Relaxed surfaces of RbCsNi12In14 (R3m)

Miller indices refer to the conventional cell with roughly a = 5.2 Å, c = 71.9 Å. A slab's termination, or an adsorbate's site, needn't be the most stable one. Unless it was free, the lattice is the bulk crystal's, which may come from another functional.

A (0001) slab (1 Cs, 14 In, 12 Ni and 1 Rb atoms), relaxed in r2SCAN+rVV10 with the first 21 atoms held:
28
Lattice="5.2053 0 0 -2.6027 4.5079 0 0 0 38.032" pbc="T T F"
In 0 0 12.64
Ni 2.603 0.001 12.69
Ni 1.302 2.253 12.69
Ni 3.903 2.253 12.69
In 2.603 1.503 14.83
In 0 3.005 14.829
In 0 0 16.988
Ni 2.603 0 16.988
Ni -1.301 2.254 16.988
Ni 1.301 2.254 16.988
In 2.603 1.503 19.137
In 0 3.005 19.136
In 0 0 21.284
Ni -1.301 2.254 21.286
Ni 1.301 2.254 21.286
Ni 0 4.507 21.286
In 2.603 1.503 23.443
In 0 3.005 23.447
Ni 2.603 0.003 25.584
Ni 1.304 2.252 25.584
Ni 3.901 2.252 25.584
Cs 0 0 8.043
In 2.603 1.503 10.504
In 0 3.005 10.505
In 0 0 25.628
In 2.603 1.503 27.775
In 0 3.005 27.77
Rb 0 0 29.991

A (01-12) slab (3 Cs, 42 In, 36 Ni and 3 Rb atoms), relaxed in r2SCAN+rVV10 with the first 28 atoms held:
84
Lattice="5.2053 0 0 0 24.0686 0 0 0 29.2615" pbc="T T F"
Ni 0 1.568 12.664
In 2.603 1.567 12.663
In 0 14.758 12.808
Ni 0 5.833 13.197
In 2.603 5.868 13.204
In 0 19.042 13.347
Rb 2.603 10.057 13.731
Ni 1.302 16.827 13.826
Ni 3.903 16.827 13.826
In 0 23.316 13.885
In 2.603 14.563 14.298
In 0 3.525 14.424
Ni 1.301 21.091 14.363
Ni 3.904 21.091 14.363
In 2.603 18.856 14.838
Ni 1.301 1.287 14.899
Ni 3.905 1.287 14.899
In 0 7.805 14.962
Ni 1.304 5.551 15.437
Ni 3.901 5.551 15.437
In 2.603 23.13 15.376
Cs 0 12.081 15.5
In 2.603 3.333 15.914
In 0 16.496 16.056
Ni 2.603 16.546 16.061
In 2.603 7.636 16.455
In 0 20.81 16.599
Ni 2.603 20.81 16.599
Rb 0 9.6 7.916
In 0 2.139 8.196
Ni 2.603 2.053 8.383
In 2.603 15.502 8.453
In 0 6.194 8.727
Ni 2.603 6.459 8.874
In 2.603 19.636 8.974
In 2.603 23.776 9.283
Ni 1.321 17.446 9.484
Ni 3.884 17.446 9.484
In 0 15.155 9.746
In 2.603 4.131 9.801
Ni 1.345 21.664 10.011
Ni 3.86 21.664 10.011
In 0 19.482 10.304
Ni 1.322 1.847 10.433
Ni 3.883 1.847 10.433
In 2.603 8.448 10.398
Cs 2.603 12.469 10.798
In 0 23.717 10.864
Ni 1.304 6.119 10.995
Ni 3.901 6.119 10.995
In 0 3.887 11.438
Ni 0 17.138 11.565
In 2.603 17.054 11.65
In 0 8.231 11.922
Ni 0 21.389 12.111
In 2.603 21.391 12.199
In 0 0.988 17.062
Ni 2.603 0.991 17.152
In 2.603 14.156 17.33
In 0 5.323 17.613
Ni 2.603 5.25 17.693
In 2.603 18.478 17.83
Ni 1.293 16.245 18.269
Ni 3.912 16.245 18.269
Rb 0 9.759 18.415
In 2.603 22.734 18.402
In 0 13.886 18.839
Ni 1.283 20.525 18.827
Ni 3.923 20.525 18.827
In 2.603 2.908 18.958
Ni 1.255 0.722 19.25
Ni 3.951 0.722 19.25
In 2.603 7.259 19.507
In 0 18.236 19.469
Ni 1.288 4.957 19.779
Ni 3.917 4.957 19.779
In 0 22.671 19.97
In 0 2.765 20.278
Ni 0 15.882 20.364
In 2.603 16.058 20.527
In 0 6.913 20.783
Ni 0 20.322 20.873
In 2.603 20.234 21.064
Cs 2.603 12.416 21.326

A (10-11) slab (3 Cs, 42 In, 36 Ni and 3 Rb atoms), relaxed in r2SCAN+rVV10 with the first 32 atoms held:
84
Lattice="5.2053 0 0 -2.6027 23.9275 0 0 0 29.6079" pbc="T T F"
In 0 2.142 12.419
Ni 2.603 2.144 12.42
Ni 0 21.782 12.689
In 2.603 21.782 12.689
In 2.603 17.442 12.962
Ni 0 17.492 12.958
Cs 2.603 13.001 13.242
In 2.603 8.7 13.512
In 2.603 4.395 13.783
In 2.603 0.093 14.054
In 0 19.721 14.324
Ni 1.299 6.575 14.4
Ni 3.907 6.575 14.4
In 0 15.411 14.596
Ni 1.302 2.285 14.668
Ni 3.903 2.285 14.668
Ni -1.301 21.923 14.939
Ni 1.301 21.923 14.939
In 0 8.813 15.011
Ni -1.302 17.634 15.209
Ni 1.302 17.634 15.209
In 0 4.485 15.283
In 0 0.188 15.553
In 2.603 19.816 15.824
In 2.603 15.498 16.096
Rb 2.603 10.966 16.381
Ni 0 6.716 16.645
In 2.603 6.752 16.646
Ni 0 2.427 16.919
In 2.603 2.425 16.918
In 0 22.065 17.188
Ni 2.603 22.065 17.188
Cs 0 13.441 7.747
In 0 21.487 8.197
Ni 2.603 21.554 8.392
In 0 17.197 8.475
Ni 2.603 17.069 8.645
In 0 8.222 9.068
In 0 4.083 9.371
In 2.603 23.846 9.429
In 2.603 19.382 9.655
Ni 1.282 6.239 10.021
Ni 3.924 6.239 10.021
In 2.603 15.023 10.098
Ni 1.273 1.987 10.252
Ni 3.933 1.987 10.252
In 2.603 8.502 10.408
Ni -1.323 21.636 10.447
Ni 1.323 21.636 10.447
In 2.603 4.151 10.714
Ni -1.302 17.335 10.742
Ni 1.302 17.335 10.742
In 0 23.815 11.014
In 0 19.537 11.311
Rb 0 10.872 11.554
In 0 15.177 11.569
Ni 2.603 6.407 12.12
In 0 6.479 12.209
In 0 17.721 17.397
Ni 2.603 17.806 17.487
In 0 9.009 18.049
Cs 0 13.14 18.167
In 0 4.67 18.291
In 0 0.397 18.591
Ni 1.306 6.865 18.866
Ni 3.899 6.865 18.866
In 2.603 20.068 18.891
Ni 1.323 2.573 19.162
Ni 3.882 2.573 19.162
In 2.603 15.747 19.21
Ni -1.274 22.23 19.356
Ni 1.274 22.23 19.356
In 2.603 9.192 19.535
Ni -1.274 17.997 19.585
Ni 1.274 17.997 19.585
In 2.603 4.823 19.957
In 2.603 0.367 20.179
In 0 20.149 20.249
In 0 16.032 20.576
Ni 2.603 7.129 20.973
In 0 6.914 21.133
Ni 2.603 2.653 21.221
In 0 2.721 21.412
Rb 0 10.396 21.906

A (10-11) slab (5 Cs, 70 In, 60 Ni and 5 Rb atoms), relaxed in r2SCAN+rVV10 with the first 32 atoms held:
140
Lattice="5.2053 0 0 -2.6027 23.9275 0 0 0 38.606" pbc="T T F"
Ni 0 2.427 16.919
In 2.603 2.425 16.918
In 0 22.065 17.188
Ni 2.603 22.065 17.188
In 0 17.726 17.461
Ni 2.603 17.775 17.457
Cs 0 13.284 17.741
In 0 8.983 18.011
In 0 4.678 18.282
In 0 0.376 18.553
In 2.603 20.004 18.823
Ni 1.304 6.858 18.899
Ni 3.901 6.858 18.899
In 2.603 15.694 19.095
Ni 1.301 2.568 19.167
Ni 3.905 2.568 19.167
Ni -1.301 22.207 19.438
Ni 1.301 22.207 19.438
In 2.603 9.096 19.51
Ni -1.3 17.917 19.708
Ni 1.3 17.917 19.708
In 2.603 4.768 19.782
In 2.603 0.471 20.053
In 0 20.099 20.323
In 0 15.782 20.595
Rb 0 11.249 20.88
In 0 7.035 21.145
Ni 2.603 7 21.144
In 0 2.708 21.417
Ni 2.603 2.71 21.418
Ni 0 22.348 21.687
In 2.603 22.348 21.687
Cs 0 13.513 7.674
In 0 21.434 8.199
Ni 2.603 21.505 8.395
In 0 17.176 8.492
Ni 2.603 17.016 8.665
In 0 8.145 9.027
In 0 4.028 9.386
In 2.603 23.797 9.44
In 2.603 19.336 9.667
Ni 1.283 6.182 10.009
Ni 3.923 6.182 10.009
In 2.603 14.971 10.134
Ni 1.246 1.938 10.305
Ni 3.959 1.938 10.305
In 2.603 8.457 10.31
Ni -1.323 21.595 10.448
Ni 1.323 21.595 10.448
In 2.603 4.099 10.709
Ni -1.304 17.292 10.758
Ni 1.304 17.292 10.758
In 0 23.774 11.009
In 0 19.5 11.31
Rb 0 10.912 11.384
In 0 15.13 11.573
Ni 2.603 6.367 12.095
In 0 6.457 12.203
Ni 2.603 2.1 12.405
In 0 2.09 12.516
Ni 0 21.751 12.675
In 2.603 21.76 12.703
In 2.603 17.413 12.99
Ni 0 17.464 12.954
In 2.603 8.707 13.342
Cs 2.603 12.909 13.28
In 2.603 4.372 13.773
In 2.603 0.068 14.047
In 0 19.701 14.32
Ni 1.329 6.581 14.387
Ni 3.876 6.581 14.387
In 0 15.395 14.581
Ni 1.315 2.275 14.689
Ni 3.891 2.275 14.689
In 0 8.812 14.904
Ni -1.299 21.907 14.94
Ni 1.299 21.907 14.94
Ni -1.299 17.62 15.218
Ni 1.299 17.62 15.218
In 0 4.494 15.277
In 0 0.177 15.554
In 2.603 19.807 15.825
In 2.603 15.488 16.096
Rb 2.603 10.885 16.339
Ni 0 6.738 16.626
In 2.603 6.761 16.648
Ni 0 18.035 21.975
In 2.603 17.993 21.958
Cs 2.603 13.635 22.295
In 2.603 9.282 22.516
In 2.603 4.973 22.779
In 2.603 0.67 23.05
In 0 20.275 23.329
Ni 1.296 7.159 23.389
Ni 3.91 7.159 23.389
Ni 1.3 2.869 23.661
Ni 3.905 2.869 23.661
In 0 15.979 23.703
Ni -1.313 22.499 23.915
Ni 1.313 22.499 23.915
In 0 9.4 24.033
Ni -1.335 18.191 24.222
Ni 1.335 18.191 24.222
In 0 5.071 24.28
In 0 0.78 24.551
In 2.603 20.406 24.829
In 2.603 16.05 25.28
Rb 2.603 11.66 25.376
Ni 0 7.307 25.643
In 2.603 7.35 25.615
Ni 0 3.022 25.924
In 2.603 3.012 25.9
In 0 22.686 26.089
Ni 2.603 22.682 26.195
In 0 18.314 26.401
Ni 2.603 18.41 26.511
In 0 9.615 27.045
In 0 5.269 27.284
Cs 0 13.694 27.349
In 0 1.006 27.59
Ni 1.308 7.467 27.847
Ni 3.897 7.467 27.847
In 2.603 20.69 27.888
Ni 1.324 3.178 28.155
Ni 3.881 3.178 28.155
In 2.603 16.365 28.316
Ni -1.249 22.847 28.298
Ni 1.249 22.847 28.298
In 2.603 9.8 28.512
Ni -1.275 18.626 28.593
Ni 1.275 18.626 28.593
In 2.603 5.429 28.938
In 2.603 0.981 29.165
In 0 20.775 29.23
In 0 16.686 29.62
Ni 2.603 7.736 29.955
In 0 7.497 30.112
Ni 2.603 3.266 30.216
In 0 3.34 30.405
Rb 0 10.919 30.962

A (11-23) slab (5 Cs, 70 In, 60 Ni and 5 Rb atoms), relaxed in r2SCAN+rVV10 with the first 62 atoms held:
140
Lattice="9.0159 0 0 -1.5026 24.0217 0 0 0 30.7101" pbc="T T F"
Ni 3.005 20.757 12.536
In 7.513 20.757 12.536
In 1.503 22.892 12.768
In 4.508 22.893 12.769
In 0 1.006 13.001
Ni 4.507 1.007 13.001
In 3.005 3.156 13.236
In 6.011 3.152 13.235
Ni 0.751 16.343 13.365
Ni 5.259 16.343 13.363
In 0 5.315 13.471
Ni 4.511 5.28 13.467
In 3.005 7.444 13.703
In 6.011 7.463 13.705
Ni 0.751 20.616 13.829
Ni 5.259 20.616 13.829
Rb 0 9.513 13.928
Cs 3.005 11.728 14.17
Ni 2.254 0.866 14.294
Ni 6.762 0.866 14.296
In 0 14.028 14.42
In 6.011 14.035 14.421
In 3.005 16.152 14.652
Ni 7.514 16.202 14.657
Ni 2.252 5.139 14.763
Ni 6.76 5.14 14.758
In 0 18.329 14.889
In 6.011 18.328 14.889
In 3.005 20.475 15.123
Ni 7.513 20.475 15.123
In 0 22.611 15.356
In 6.011 22.61 15.356
Ni -0.001 0.725 15.589
In 4.508 0.724 15.589
In 1.503 2.87 15.822
In 7.513 2.874 15.823
Ni 0.751 16.061 15.95
Ni 5.259 16.061 15.952
Ni 0.003 4.998 16.054
In 4.508 5.033 16.058
In 1.503 7.181 16.292
In 7.513 7.162 16.29
Ni 0.751 20.334 16.417
Ni 5.259 20.334 16.417
Rb 4.508 9.231 16.516
Cs 7.513 11.446 16.757
Ni 2.254 0.584 16.883
Ni 6.762 0.584 16.882
In 4.508 13.746 17.008
In 1.503 13.753 17.009
Ni 3.006 15.92 17.245
In 7.513 15.87 17.239
Ni 2.252 4.858 17.345
Ni 6.76 4.857 17.351
In 1.503 18.046 17.476
In 4.508 18.047 17.477
Ni 3.005 20.193 17.71
In 7.513 20.193 17.71
In 1.503 22.328 17.943
In 4.508 22.329 17.943
In 0 0.442 18.176
Ni 4.507 0.443 18.176
Cs 3.263 14.218 7.115
Ni 0.883 16.955 8.565
Ni 5.163 21.041 8.994
In 0.106 14.625 9.159
In 6.225 14.736 9.407
Ni 6.657 1.503 9.48
Ni 7.683 16.84 9.6
In 3.151 17.066 9.56
In 6.052 18.791 9.62
In 0.049 19.103 9.571
In 2.871 21.019 9.929
Ni 2.321 5.692 9.966
Ni 7.418 21.044 10.017
In 5.949 23.208 9.951
In -0.103 23.187 10.239
In 4.369 1.341 10.405
Ni 8.917 1.303 10.483
In 1.525 3.326 10.51
Rb 4.354 9.497 10.524
In 7.516 3.575 10.558
Ni 0.806 16.669 10.835
Ni 5.302 16.652 10.805
In 4.636 5.523 10.859
Ni 0.101 5.51 10.954
In 7.468 7.528 10.988
In 1.381 7.762 11.122
Cs 7.745 11.686 11.116
Ni 0.716 20.934 11.225
Ni 5.232 20.907 11.263
Ni 2.22 1.15 11.689
Ni 6.731 1.145 11.727
In 1.519 14.298 11.776
In 4.489 14.292 11.776
In 7.531 16.419 12.106
Ni 3.006 16.49 12.098
Ni 2.293 5.403 12.209
Ni 6.778 5.392 12.198
In 1.497 18.647 12.314
In 4.506 18.622 12.311
In 2.987 2.554 18.404
In 5.994 2.583 18.396
Ni 0.796 15.797 18.508
Ni 5.291 15.789 18.532
Ni 4.484 4.718 18.616
In 0.011 4.785 18.605
In 2.971 6.947 18.939
In 5.954 6.895 18.938
Ni 0.725 20.057 19.02
Ni 5.235 20.055 18.983
Ni 6.735 0.3 19.446
Ni 2.218 0.273 19.491
Rb -0.134 9.294 19.499
In 6.225 13.645 19.542
In 0.162 13.372 19.722
In 3.154 15.624 19.84
Ni 7.7 15.7 19.759
Ni 6.792 4.547 19.899
Ni 2.302 4.561 19.868
In 6.063 17.621 20.128
In 0.065 17.909 20.247
Ni 7.423 19.908 20.23
Cs 3.401 11.264 20.317
In 2.88 19.848 20.304
In -0.101 22.042 20.471
Ni 8.929 0.171 20.696
In 4.375 0.185 20.782
Ni 0.866 15.564 20.775
In 5.951 22.022 20.76
In 1.571 2.122 21.148
In 7.569 2.42 21.079
Ni 0.175 4.38 21.11
In 4.641 4.129 21.156
Ni 5.176 19.689 21.222
In 7.692 6.425 21.355
In 1.585 6.648 21.56
Ni 6.67 0.173 21.713
Ni 2.373 4.303 22.14
Rb 4.717 6.903 23.45

A (02-21) slab (5 Cs, 70 In, 60 Ni and 5 Rb atoms), relaxed in r2SCAN+rVV10 with the first 56 atoms held:
140
Lattice="5.2053 0 0 -2.6027 47.7842 0 0 0 28.7346" pbc="T T F"
In 0 4.118 12.148
In 0 8.429 12.284
Cs 0 12.737 12.419
In 0 17.185 12.559
Ni 2.603 17.235 12.56
Ni -1.3 41.127 12.561
Ni 1.3 41.127 12.561
In 0 21.531 12.696
Ni 2.603 21.531 12.696
Ni -1.301 45.423 12.696
Ni 1.301 45.423 12.696
Ni 1.301 1.934 12.831
Ni 3.905 1.934 12.831
In 0 25.825 12.831
Ni 2.603 25.826 12.832
Ni 1.304 6.23 12.968
Ni 3.901 6.23 12.968
Ni 2.603 30.123 12.963
In 0 30.158 12.967
Rb 0 34.378 13.1
In 0 38.917 13.243
In 0 43.242 13.379
In 0 47.547 13.514
In 2.603 4.067 13.65
In 2.603 8.401 13.786
In 2.603 15.008 13.994
In 2.603 19.325 14.13
In 2.603 23.63 14.265
In 2.603 27.939 14.401
In 2.603 32.251 14.536
Cs 2.603 36.558 14.672
Ni 1.3 17.164 14.814
Ni 3.905 17.164 14.814
In 2.603 41.006 14.812
Ni 0 41.056 14.812
Ni 1.301 21.46 14.949
Ni 3.904 21.46 14.949
Ni 0 45.352 14.949
In 2.603 45.352 14.949
In 0 1.862 15.084
Ni 2.603 1.863 15.084
Ni -1.302 25.755 15.083
Ni 1.302 25.755 15.083
In 0 6.195 15.22
Ni 2.603 6.16 15.216
Ni -1.299 30.052 15.22
Ni 1.299 30.052 15.22
Rb 0 10.415 15.353
In 0 14.954 15.496
In 0 19.279 15.632
In 0 23.584 15.767
In 0 27.888 15.903
In 0 32.222 16.039
In 0 38.83 16.247
In 0 43.146 16.383
In 0 47.452 16.518
Rb 2.603 33.189 7.386
In 2.603 21.622 8.187
In 2.603 26.018 8.317
Ni 0 21.588 8.395
Ni 0 26.001 8.476
In 2.603 29.948 8.487
Ni 0 30.331 8.613
In 0 19.349 9.542
Cs 0 37.216 9.543
In 0 15.316 9.6
In 0 23.786 9.621
Rb 2.603 9.501 9.831
In 0 28.115 9.802
In 0 32.488 9.941
In 0 41.122 10.3
Ni 1.317 17.339 10.415
Ni 3.888 17.339 10.415
Ni 1.284 21.604 10.447
Ni 3.922 21.604 10.447
In 0 45.461 10.412
In 2.603 2.022 10.548
Ni 2.603 41.04 10.472
Ni -1.291 25.901 10.588
Ni 1.291 25.901 10.588
Ni 2.603 45.475 10.605
Ni 0 2.042 10.735
In 2.603 6.052 10.691
Ni -1.297 30.218 10.744
Ni 1.297 30.218 10.744
Ni 0 6.316 10.871
In 2.603 15.074 10.883
In 2.603 19.459 11.098
In 2.603 23.726 11.251
In 2.603 28.033 11.407
In 2.603 32.382 11.474
In 2.603 43.253 11.719
In 2.603 38.881 11.77
In 2.603 47.609 11.886
In 2.603 3.913 16.721
In 2.603 8.246 16.885
In 2.603 17.027 16.994
Ni -1.312 40.995 17.039
Ni 1.312 40.995 17.039
Ni 0 17.104 17.081
In 2.603 21.416 17.14
Ni -1.318 45.279 17.116
Ni 1.318 45.279 17.116
Ni 0 21.399 17.223
Ni 1.269 1.761 17.264
Ni 3.937 1.761 17.264
In 2.603 25.659 17.274
Ni 1.297 6.018 17.381
Ni 3.908 6.018 17.381
Ni 0 25.668 17.36
In 2.603 30.024 17.408
Ni 0 29.96 17.494
Rb 2.603 34.494 17.791
In 2.603 38.719 17.816
In 2.603 43.214 17.991
In 2.603 47.384 17.957
In 0 3.879 18.093
In 0 8.023 18.298
In 0 14.786 18.49
In 0 19.236 18.701
In 0 23.481 18.863
In 0 27.738 18.972
In 0 32.12 19.121
Ni 2.603 40.915 19.099
Ni 1.296 17.075 19.175
Ni 3.909 17.075 19.175
In 0 41.042 19.282
Ni 1.356 21.338 19.352
Ni 3.85 21.338 19.352
Cs 2.603 11.168 19.466
Ni -1.35 25.593 19.487
Ni 1.35 25.593 19.487
Ni -1.314 29.849 19.598
Ni 1.314 29.849 19.598
In 2.603 14.992 19.773
In 2.603 19.151 20.034
In 2.603 23.444 20.238
In 2.603 27.713 20.322
In 2.603 31.876 20.433
Cs 0 37.464 20.398

A (10-14) slab (3 Cs, 42 In, 36 Ni and 3 Rb atoms), relaxed in r2SCAN+rVV10 with the first 40 atoms held:
84
Lattice="5.2053 0 0 0 24.6251 0 0 0 30.7926" pbc="T T F"
In 2.603 6.528 12.562
Ni 1.302 15.622 12.598
Ni 3.903 15.622 12.598
In 0 24.506 12.685
Ni 2.603 24.508 12.685
In 2.603 17.88 12.803
In 2.603 2.345 13.614
In 0 20.34 13.734
Ni 2.603 20.34 13.734
Ni 1.299 4.601 13.823
Ni 3.907 4.601 13.823
In 2.603 13.684 13.859
In 0 6.913 14.014
In 2.603 22.79 14.667
In 0 16.123 14.795
Ni 2.603 16.171 14.782
Ni 1.302 0.432 14.87
Ni 3.903 0.432 14.87
Rb 2.603 9.28 14.968
In 0 2.708 15.073
In 2.603 18.612 15.718
Cs 0 11.808 15.881
Ni 1.301 20.89 15.92
Ni 3.904 20.89 15.92
Ni 0 5.15 16.004
In 2.603 5.185 15.999
In 0 23.157 16.124
In 2.603 14.424 16.772
In 0 7.628 16.933
Ni 1.3 16.722 16.969
Ni 3.905 16.722 16.969
Ni 0 0.983 17.057
In 2.603 0.981 17.057
In 0 18.98 17.175
In 0 3.445 17.986
Ni 0 21.44 18.105
In 2.603 21.44 18.105
Ni 1.304 5.702 18.194
Ni 3.901 5.702 18.194
In 0 14.784 18.231
In 2.603 23.482 8.301
In 0 5.421 8.468
Ni 0 23.575 8.497
In 0 1.391 9.146
In 2.603 19.202 9.361
Ni 0 19.262 9.505
Ni 1.31 3.547 9.594
Ni 3.895 3.547 9.594
In 2.603 5.893 9.609
Cs 2.603 11.973 9.687
In 0 21.668 10.15
In 2.603 15.434 10.337
Ni 0 15.079 10.546
Ni 1.282 23.98 10.503
Ni 3.924 23.98 10.503
In 2.603 1.586 10.676
Rb 0 8.513 10.709
In 0 17.49 11.261
Ni 2.603 4.043 11.634
Ni 1.293 19.809 11.555
Ni 3.912 19.809 11.555
In 0 4.115 11.695
In 2.603 22.068 11.737
In 0 13.237 12.291
In 2.603 8.081 18.516
In 2.603 17.224 19.097
In 0 23.916 19.111
Ni 1.322 1.52 19.159
Ni 3.883 1.52 19.159
Ni 0 17.311 19.166
In 2.603 3.709 19.606
In 0 19.796 20.147
Ni 2.603 6.159 20.215
Cs 2.603 12.687 20.238
Ni 1.341 22.004 20.218
Ni 3.865 22.004 20.218
In 0 5.799 20.442
In 2.603 24.269 20.439
Rb 0 9.124 20.964
In 0 15.529 21.179
Ni 1.313 17.86 21.198
Ni 3.892 17.86 21.198
In 2.603 20.098 21.469
In 2.603 16.019 22.383

A (20-25) slab (5 Cs, 70 In, 60 Ni and 5 Rb atoms), relaxed in r2SCAN+rVV10 with the first 62 atoms held:
140
Lattice="5.2053 0 0 -2.6027 48.3479 0 0 0 29.9305" pbc="T T F"
Ni 0 2.822 12.644
In 2.603 2.821 12.643
Ni -1.302 26.996 12.643
Ni 1.302 26.996 12.643
In 2.603 40.285 12.834
In 2.603 20.501 12.904
In 0 29.244 13.05
In 0 9.452 13.121
Ni 1.301 22.751 13.311
Ni 3.904 22.751 13.311
In 0 46.925 13.311
Ni 2.603 46.925 13.311
Rb 2.603 35.799 13.54
In 2.603 16.235 13.575
In 0 24.99 13.719
In 0 5.191 13.791
Ni 1.3 18.505 13.979
Ni 3.905 18.505 13.979
In 0 42.629 13.986
Ni 2.603 42.679 13.978
Ni 1.304 7.419 14.203
Ni 3.901 7.419 14.203
Ni 0 31.592 14.199
In 2.603 31.627 14.196
In 0 20.735 14.388
In 0 0.932 14.461
In 2.603 9.704 14.603
Cs 0 38.233 14.678
Ni 1.301 3.172 14.869
Ni 3.905 3.172 14.869
Ni 0 27.347 14.87
In 2.603 27.345 14.87
In 0 16.461 15.061
In 2.603 45.025 15.131
In 2.603 5.42 15.276
In 0 33.976 15.348
Ni 0 23.101 15.537
In 2.603 23.101 15.537
Ni -1.301 47.275 15.537
Ni 1.301 47.275 15.537
Rb 0 11.975 15.766
In 2.603 40.759 15.802
In 2.603 1.167 15.946
In 0 29.715 16.018
In 2.603 18.806 16.213
Ni 0 18.855 16.204
Ni -1.3 43.029 16.206
Ni 1.3 43.029 16.206
In 0 7.804 16.423
Ni 2.603 7.769 16.425
Ni -1.304 31.943 16.43
Ni 1.304 31.943 16.43
In 0 45.259 16.615
In 0 25.456 16.688
In 2.603 34.228 16.829
Cs 2.603 14.41 16.905
In 0 3.521 17.096
Ni 2.603 3.523 17.097
Ni -1.301 27.697 17.096
Ni 1.301 27.697 17.096
In 0 40.986 17.287
In 0 21.201 17.357
In 0 2.2 8.184
Rb 0 33.62 8.152
Ni 2.603 2.266 8.388
In 2.603 8.706 8.939
In 2.603 46.185 8.852
Ni 0 46.225 9.013
In 2.603 4.636 9.256
Cs 2.603 38.024 9.452
In 2.603 41.944 9.539
Ni 0 41.872 9.72
In 0 30.628 9.83
In 2.603 0.221 9.864
Ni 1.292 6.741 9.894
Ni 3.913 6.741 9.894
Ni 2.603 31.004 9.89
In 0 9.076 10.119
Ni 1.32 2.484 10.423
Ni 3.885 2.484 10.423
In 0 26.68 10.379
In 0 44.26 10.547
Ni 2.603 26.69 10.57
In 0 4.695 10.798
In 2.603 33.37 10.791
Cs 0 15.158 10.934
In 0 22.375 11.055
Ni -1.286 46.575 11.088
Ni 1.286 46.575 11.088
Ni 2.603 22.379 11.241
Rb 2.603 11.559 11.415
In 2.603 29.023 11.447
In 0 39.993 11.39
In 0 0.468 11.478
In 0 18.596 11.69
Ni -1.303 42.33 11.783
Ni 1.303 42.33 11.783
Ni 2.603 18.18 11.905
Ni 0 7.065 11.969
In 2.603 7.116 12.038
Ni -1.311 31.267 12.001
Ni 1.311 31.267 12.001
In 2.603 24.726 12.1
In 2.603 44.567 12.155
In 0 33.525 12.297
In 2.603 10.173 17.672
Ni 1.319 23.443 17.683
Ni 3.886 23.443 17.683
In 2.603 29.833 17.673
In 2.603 47.65 17.697
Ni 0 47.648 17.782
In 0 16.965 18.12
In 2.603 25.674 18.117
In 2.603 5.847 18.312
Ni 1.305 19.253 18.339
Ni 3.9 19.253 18.339
In 2.603 43.337 18.37
Ni 0 43.417 18.445
Ni 2.603 32.233 18.471
Ni 1.309 8.037 18.572
Ni 3.897 8.037 18.572
In 0 31.831 18.678
In 2.603 21.463 18.769
In 2.603 1.657 18.998
In 0 10.176 18.989
Cs 2.603 38.755 19.137
Ni 1.265 3.848 19.257
Ni 3.94 3.848 19.257
Rb 0 35.145 19.303
In 2.603 17.365 19.425
In 0 45.807 19.641
In 0 6.082 19.669
Ni -1.354 47.993 19.885
Ni 1.354 47.993 19.885
In 0 41.47 20.301
In 0 1.871 20.375
Ni -1.311 43.79 20.517
Ni 1.311 43.79 20.517
In 2.603 45.992 20.982
In 2.603 41.861 21.546
